Relaxed structures: P63/mmc Tm(10-10) on Pm-3m BaNbO3(100)

5 cells of Tm(10-10) on 6 of BaNbO3(100), with [2-423] along [012]; the film is strained by +3.0% and −0.1% in the plane and −1.1% along its normal. The learned potential PET-MAD placed the film on the substrate, for up to three pairs of terminations. DFT then relaxed up to 6 Å on each side of the interface, with the rest of the substrate held and the rest of the film rigid, and the same atoms of each slab alone.

The strained slab of P63/mmc Tm(10-10) alone (Tm40), relaxed in r2SCAN+rVV10:
40
Lattice="4.0871 8.1741 0 -8.1741 8.1741 0 0 0 24" pbc="T T F"
Tm -0.059 4.16 7.097
Tm -5.781 7.429 7.097
Tm -2.511 9.064 7.097
Tm 0.759 10.699 7.097
Tm -4.963 13.969 7.097
Tm -0.467 0.89 8.144
Tm -2.92 5.795 8.144
Tm 0.35 7.429 8.144
Tm -5.372 10.699 8.144
Tm -2.102 12.334 8.144
Tm -1.693 3.342 10.004
Tm 1.577 4.977 10.004
Tm -4.145 8.247 10.004
Tm -0.876 9.882 10.004
Tm -3.328 14.786 10.004
Tm -4.554 4.977 11.03
Tm -1.285 6.612 11.03
Tm 1.985 8.247 11.03
Tm -7.007 9.882 11.03
Tm -3.737 11.516 11.03
Tm -0.057 4.161 13.1
Tm -5.779 7.431 13.1
Tm -2.509 9.065 13.1
Tm 0.761 10.7 13.1
Tm -4.961 13.97 13.1
Tm -0.467 0.892 14.147
Tm -2.919 5.796 14.147
Tm 0.351 7.431 14.147
Tm -5.371 10.701 14.147
Tm -2.102 12.336 14.147
Tm -1.698 3.336 16.144
Tm 1.572 4.971 16.144
Tm -4.15 8.241 16.144
Tm -0.881 9.876 16.144
Tm -3.333 14.78 16.144
Tm -4.559 4.973 17.233
Tm -1.289 6.608 17.233
Tm 1.981 8.243 17.233
Tm -7.011 9.878 17.233
Tm -3.741 11.513 17.233

The interface (Ba18Nb18O54Tm40), relaxed in r2SCAN+rVV10:
130
Lattice="4.0871 8.1741 0 -8.1741 8.1741 0 0 0 38.4" pbc="T T F"
O 0.001 2.045 7.532
O -2.045 4.086 7.531
O 2.042 4.086 7.531
O -4.087 6.132 7.532
O 0.001 6.132 7.532
O -6.132 8.173 7.531
O -2.045 8.173 7.531
O 2.042 8.173 7.531
O -4.087 10.219 7.532
O 0.001 10.219 7.532
O -2.045 12.26 7.531
O -4.086 14.306 7.532
Nb -2.043 2.044 7.6
Nb -6.13 6.131 7.6
Nb -2.043 6.131 7.6
Nb 2.044 6.131 7.6
Nb -6.13 10.219 7.6
Nb -2.043 10.219 7.6
O -2.042 2.043 9.537
Ba -0.002 4.085 9.494
O -6.129 6.13 9.537
O -2.042 6.13 9.537
O 2.045 6.13 9.537
Ba -4.089 8.173 9.494
Ba -0.002 8.173 9.494
Ba 4.085 8.173 9.494
O -6.129 10.217 9.537
O -2.042 10.217 9.537
Ba -4.089 12.26 9.494
Ba -0.002 12.26 9.494
Nb -2.042 2.043 11.599
O 0.002 2.044 11.594
O -2.041 4.087 11.593
Nb -6.129 6.13 11.599
O -4.086 6.131 11.594
Nb -2.042 6.13 11.599
O 0.002 6.131 11.594
Nb 2.045 6.13 11.599
O -6.129 8.174 11.593
O -2.041 8.174 11.593
O 2.046 8.174 11.593
Nb -6.129 10.217 11.599
O -4.085 10.218 11.594
Nb -2.042 10.217 11.599
O 0.002 10.218 11.594
O -6.129 12.261 11.593
O -2.041 12.261 11.593
O -4.085 14.305 11.594
Ba -4.075 4.076 13.605
Ba -0.008 4.097 13.605
O 2.033 6.148 13.628
Ba -8.166 8.173 13.601
Ba -4.092 8.175 13.601
Ba 0.002 8.174 13.615
O -2.029 10.2 13.628
Ba -4.085 12.261 13.584
O -2.029 2.059 13.673
O -6.108 6.148 13.656
O -2.055 6.114 13.673
O -6.15 10.2 13.656
O 2.025 4.107 15.616
O -4.1 10.224 15.636
O -2.021 12.242 15.616
O -4.071 14.298 15.637
Nb -2.003 2.033 15.706
O 0.016 2.056 15.721
Nb -6.105 6.109 15.675
O -4.099 6.117 15.722
Nb -2.08 6.141 15.706
O -0.017 6.172 15.707
Nb 2.037 6.152 15.683
O -2.068 8.164 15.665
O 2.072 8.184 15.665
Nb -6.152 10.24 15.675
Nb -2.033 10.196 15.683
O 0.021 10.175 15.707
O -2.042 4.087 15.755
O -6.129 8.174 15.751
Ba -4.085 12.262 17.484
O 2.109 6.138 17.598
Ba -4.144 8.278 17.634
O -2.106 10.211 17.598
Ba -4.027 16.245 17.633
Ba -0.018 4.27 17.655
Ba 0.02 12.078 17.655
Ba 0.002 8.174 17.769
O -6.101 10.426 17.842
O -2.069 14.098 17.843
O -1.907 1.959 17.863
O -2.176 6.214 17.862
Tm -1.459 1.899 20.009
Tm -2.624 6.272 20.008
Tm -6.002 10.848 19.98
Tm -2.171 13.678 19.981
Tm 2.882 6.535 21.149
Tm -2.89 9.807 21.157
Tm -0.001 8.174 21.418
Tm -0.287 4.733 21.545
Tm 0.288 11.612 21.544
Tm -6.145 8.179 21.59
Tm -4.088 12.261 23.09
Tm 0.853 2.443 23.405
Tm -4.944 5.734 23.399
Tm -1.929 7.204 23.433
Tm 1.929 9.141 23.433
Tm 1.232 5.826 24.254
Tm -1.235 10.522 24.253
Tm -2.046 4.086 24.371
Tm -4.5 9.05 24.352
Tm -3.677 15.47 24.353
Tm -0.819 1.634 26.359
Tm -3.271 6.539 26.359
Tm -0.001 8.174 26.359
Tm -5.723 11.443 26.359
Tm -2.453 13.078 26.359
Tm -0.411 4.905 27.406
Tm 2.859 6.539 27.406
Tm -6.133 8.174 27.406
Tm -2.863 9.809 27.406
Tm 0.406 11.444 27.406
Tm 0.81 2.445 29.402
Tm -4.912 5.714 29.402
Tm -1.642 7.349 29.402
Tm 1.627 8.984 29.402
Tm -4.095 12.254 29.402
Tm -2.051 4.082 30.491
Tm 1.219 5.716 30.491
Tm -4.503 8.986 30.491
Tm -1.233 10.621 30.491
Tm -3.686 15.525 30.491
